Relaxed structures from a DFT study of CO2 adsorbed on AlN(0001), with NH2 on three in four of the top Al atoms and NH3 on the rest

They can include metastable forms and reference structures, such as a clean host or a free molecule. Learned potentials proposed many of the starting structures, and made any amorphous part.

A slab (Al48CH36N60O2), relaxed in r2SCAN+rVV10 with the first 57 atoms held:
147
Lattice="10.7517 0 0 -5.3759 9.3113 0 0 0 29" pbc="T T F"
H 1.787 0.009 5
H -0.886 1.552 5
H 1.786 3.095 5
H 7.163 3.113 5
H 4.49 4.656 5
H 1.787 6.216 5
H 7.163 6.199 5
H -0.885 7.759 5
H 1.787 9.303 5
N 7.169 0.002 6.022
N 4.48 1.552 6.023
N 9.854 1.552 6.022
N 1.793 3.106 6.022
N 7.169 3.103 6.022
N -0.896 4.656 6.023
N 4.478 4.656 6.022
N -3.583 6.209 6.023
N 1.793 6.206 6.022
N -0.897 7.76 6.023
N 4.48 7.759 6.023
N -3.583 9.31 6.023
Al 3.621 0.063 6.587
Al 0.896 1.552 6.617
Al 6.199 1.552 6.587
Al 3.62 3.041 6.587
Al -1.755 3.167 6.587
Al 0.823 4.656 6.587
Al 6.272 4.656 6.617
Al -1.755 6.144 6.587
Al 3.62 6.271 6.587
Al 0.896 7.76 6.617
Al 6.199 7.759 6.587
Al 3.621 9.248 6.587
N 3.584 0 8.482
N 8.96 0 8.482
N 0.896 1.552 8.482
N 6.272 1.552 8.482
N -1.792 3.104 8.482
N 3.584 3.104 8.482
N 0.896 4.656 8.482
N 6.272 4.656 8.482
N -1.792 6.207 8.482
N 3.584 6.207 8.482
N -4.48 7.759 8.482
N 0.896 7.759 8.482
Al 1.792 0 9.07
Al 7.168 0 9.07
Al -0.896 1.552 9.07
Al 4.48 1.552 9.07
Al 1.792 3.104 9.07
Al 7.168 3.104 9.07
Al -0.896 4.656 9.07
Al 4.48 4.656 9.07
Al -3.584 6.207 9.07
Al 1.792 6.207 9.07
Al -0.896 7.759 9.07
Al 4.48 7.759 9.07
N 1.791 0.007 10.945
N 7.162 6.203 10.946
N -0.889 7.756 10.945
N -0.893 1.549 10.951
N 4.481 1.554 10.957
N 1.786 3.103 10.951
N 7.169 3.109 10.952
N -0.895 4.654 10.958
N 4.484 4.652 10.951
N 1.794 6.212 10.951
N 4.478 7.759 10.958
N 1.788 9.31 10.951
Al 8.954 0.003 11.567
Al 0.895 1.554 11.581
Al 6.279 1.556 11.566
Al 3.576 3.107 11.566
Al 8.96 3.097 11.568
Al 0.902 4.662 11.567
Al 6.271 4.654 11.583
Al -1.798 6.211 11.553
Al 3.586 6.199 11.567
Al -4.473 7.762 11.553
Al 0.898 7.759 11.582
Al -1.792 9.304 11.551
N 6.275 1.564 13.45
N -1.805 6.211 13.428
N -4.47 7.768 13.429
N -1.789 9.298 13.426
N 0.896 1.554 13.459
N -1.783 3.095 13.453
N 3.564 3.099 13.45
N 0.901 4.675 13.452
N 6.27 4.655 13.462
N 3.598 6.192 13.452
N 0.898 7.759 13.461
N 3.572 9.308 13.452
Al 4.475 1.545 13.964
Al -0.9 4.664 13.972
Al 4.489 7.757 13.969
Al 1.802 0.006 14.057
Al 7.154 0.005 14.088
Al 9.859 1.538 14.089
Al 1.768 3.111 14.084
Al 7.178 3.113 14.089
Al 4.485 4.63 14.087
Al 1.81 6.225 14.086
Al 7.16 6.213 14.066
Al -0.897 7.748 14.063
N 1.871 0.087 15.925
N 7 0.058 15.932
N 9.895 1.38 15.934
N 4.42 1.457 15.895
N 1.577 3.163 15.923
N 7.293 3.213 15.933
N 4.527 4.433 15.928
N -0.942 4.749 15.902
N 7.029 6.226 15.926
N 1.953 6.362 15.928
N -0.844 7.626 15.921
N 4.573 7.746 15.901
H 1.01 0.55 16.222
H 5.211 0.874 16.198
H 3.516 1.008 16.154
H -1.843 4.366 16.215
H 7.045 5.256 16.238
H -0.865 5.755 16.172
H 5.404 7.18 16.177
H -0.03 8.144 16.247
H 4.683 8.718 16.216
H 4.506 2.403 16.275
H -0.171 4.188 16.273
H 3.698 7.353 16.26
H 7.18 0.923 16.419
H 9.058 1.105 16.426
H 7.96 2.643 16.431
H 1.775 4.036 16.393
H 3.672 4.166 16.395
H 2.596 5.739 16.398
H -2.955 6.653 16.431
H -1.62 8.04 16.421
H -3.558 8.484 16.358
H -0.349 2.079 16.462
H 1.881 2.404 16.517
H 6.437 3.306 16.465
H 5.035 5.082 16.514
H 1.13 6.482 16.502
H 1.972 8.582 16.466
C 2.695 0.432 18.783
O 2.602 1.59 18.754
O -2.576 8.59 18.854

A slab (Al48CH36N60O2), relaxed in r2SCAN+rVV10 with the first 57 atoms held:
147
Lattice="10.7517 0 0 -5.3759 9.3113 0 0 0 29" pbc="T T F"
H 1.787 0.009 5
H -0.886 1.552 5
H 1.786 3.095 5
H 7.163 3.113 5
H 4.49 4.656 5
H 1.787 6.216 5
H 7.163 6.199 5
H -0.885 7.759 5
H 1.787 9.303 5
N 7.169 0.002 6.022
N 4.48 1.552 6.023
N 9.854 1.552 6.022
N 1.793 3.106 6.022
N 7.169 3.103 6.022
N -0.896 4.656 6.023
N 4.478 4.656 6.022
N -3.583 6.209 6.023
N 1.793 6.206 6.022
N -0.897 7.76 6.023
N 4.48 7.759 6.023
N -3.583 9.31 6.023
Al 3.621 0.063 6.587
Al 0.896 1.552 6.617
Al 6.199 1.552 6.587
Al 3.62 3.041 6.587
Al -1.755 3.167 6.587
Al 0.823 4.656 6.587
Al 6.272 4.656 6.617
Al -1.755 6.144 6.587
Al 3.62 6.271 6.587
Al 0.896 7.76 6.617
Al 6.199 7.759 6.587
Al 3.621 9.248 6.587
N 3.584 0 8.482
N 8.96 0 8.482
N 0.896 1.552 8.482
N 6.272 1.552 8.482
N -1.792 3.104 8.482
N 3.584 3.104 8.482
N 0.896 4.656 8.482
N 6.272 4.656 8.482
N -1.792 6.207 8.482
N 3.584 6.207 8.482
N -4.48 7.759 8.482
N 0.896 7.759 8.482
Al 1.792 0 9.07
Al 7.168 0 9.07
Al -0.896 1.552 9.07
Al 4.48 1.552 9.07
Al 1.792 3.104 9.07
Al 7.168 3.104 9.07
Al -0.896 4.656 9.07
Al 4.48 4.656 9.07
Al -3.584 6.207 9.07
Al 1.792 6.207 9.07
Al -0.896 7.759 9.07
Al 4.48 7.759 9.07
N 1.791 0.007 10.945
N 7.162 6.203 10.946
N -0.889 7.756 10.945
N -0.893 1.549 10.952
N 4.481 1.554 10.957
N 1.786 3.103 10.951
N 7.169 3.109 10.952
N -0.895 4.654 10.958
N 4.484 4.652 10.951
N 1.794 6.212 10.951
N 4.478 7.759 10.958
N 1.788 9.31 10.951
Al 8.954 0.003 11.567
Al 0.895 1.554 11.581
Al 6.279 1.556 11.566
Al 3.576 3.107 11.566
Al 8.96 3.097 11.568
Al 0.902 4.662 11.567
Al 6.271 4.654 11.583
Al -1.798 6.211 11.553
Al 3.586 6.199 11.567
Al -4.473 7.762 11.553
Al 0.898 7.759 11.582
Al -1.792 9.304 11.551
N 6.276 1.564 13.449
N -1.805 6.211 13.428
N -4.47 7.768 13.429
N -1.789 9.298 13.426
N 0.896 1.554 13.459
N -1.783 3.095 13.453
N 3.564 3.099 13.45
N 0.901 4.676 13.452
N 6.27 4.655 13.462
N 3.598 6.192 13.452
N 0.898 7.759 13.461
N 3.572 9.308 13.452
Al 4.475 1.545 13.964
Al -0.9 4.665 13.971
Al 4.489 7.757 13.969
Al 1.803 0.006 14.058
Al 7.154 0.005 14.088
Al 9.859 1.538 14.089
Al 1.768 3.111 14.084
Al 7.179 3.113 14.089
Al 4.485 4.63 14.087
Al 1.81 6.225 14.086
Al 7.16 6.213 14.066
Al -0.897 7.748 14.063
N 1.871 0.088 15.925
N 7 0.058 15.932
N 9.895 1.379 15.934
N 4.42 1.457 15.894
N 1.577 3.164 15.923
N 7.293 3.213 15.933
N 4.527 4.433 15.928
N -0.942 4.749 15.902
N 7.03 6.226 15.926
N 1.954 6.362 15.928
N -0.843 7.626 15.92
N 4.573 7.746 15.901
H 1.01 0.55 16.223
H 5.211 0.873 16.198
H 3.516 1.008 16.154
H -1.843 4.366 16.215
H 7.045 5.256 16.238
H -0.865 5.755 16.172
H 5.404 7.18 16.177
H -0.029 8.144 16.247
H 4.683 8.718 16.216
H 4.506 2.403 16.276
H -0.171 4.188 16.273
H 3.698 7.353 16.261
H 7.18 0.923 16.419
H 9.058 1.105 16.426
H 7.96 2.643 16.431
H 1.775 4.036 16.393
H 3.672 4.166 16.395
H 2.596 5.739 16.397
H -2.954 6.653 16.43
H -1.619 8.04 16.422
H -3.556 8.485 16.36
H -0.35 2.079 16.462
H 1.881 2.404 16.517
H 6.437 3.306 16.465
H 5.035 5.082 16.514
H 1.13 6.482 16.503
H 1.972 8.582 16.465
C 2.72 0.445 18.783
O 2.617 1.601 18.754
O -2.542 8.603 18.853
